RaIn2Te4 (I422)

This crystal was modelled from RaAl2Te4 (I422; itself a constructed crystal) by replacing Al by In.

We optimised the atoms and lattice with plane-wave r2SCAN in our DFT code, keeping the symmetry. We then ran the hybrid HSE06 (our DFT code) on the result. For comparison we relaxed it with PBEsol (our DFT code).

Computing times, on virtual CPUs of a shared Intel Xeon server
Method | k-points | One run
r2SCAN (our DFT code) | 4×4×4 | 2.8 min on 1 CPU
PBEsol (our DFT code) | 4×4×4 | 2.4 min on 1 CPU
SCAN0 (VASP) | 3×3×3 | not given
HSE06 (our DFT code) | 3×3×3 | 3.3 min on 2 CPUs
One run is the wall time to compute the 7-atom cell from scratch, at fixed geometry with those k-points, plus any analysis of its bands, orbitals and charges, which differs between methods.

Spin-orbit coupling is left out of the properties listed below, though the crystal holds Ra and Te.

The crystal is tetragonal (I422). Its primitive cell in POSCAR format:
RaIn2Te4
1.0
-4.4256 4.4256 3.5935
4.4256 -4.4256 3.5935
4.4256 4.4256 -3.5935
In Te Ra
2 4 1
Direct
0.5 0 0.5
0 0.5 0.5
0.9238 0.4238 0.8476
0.4238 0.5762 0.5
0.5762 0.0762 0.1524
0.0762 0.9238 0.5
0 0 0

Ra has 8 Te at 3.73 Å; In has 4 Te at 2.82 Å.

At 0 K, r2SCAN finds no imaginary vibration at the zone centre, though PBEsol finds a vibration that is very soft or unstable.

Band gap (eV): r2SCAN gives 1.33, HSE06 gives 1.67, PBEsol gives 0.75
Formation energy (eV/atom): r2SCAN gives −0.955, PBEsol gives −0.716
Volume per atom (Å³): r2SCAN gives 40.22, PBEsol gives 37.64
Mean static permittivity: r2SCAN gives 11.3
Bulk modulus (GPa): PBEsol gives 23
Harmonic-mean electron mass (m_e): r2SCAN gives 0.269, PBEsol gives 0.222

In r2SCAN the gap is indirect; the valence edge is mainly Te p; the conduction edge is mainly Te p and In s. SCAN0 typically makes a semiconductor's gap 0.7 eV too wide. The hybrid SCAN0 in the program VASP disagrees on the band gap, giving 2.46 eV. HLE17 in the program VASP has no result, as it failed a test of convergence.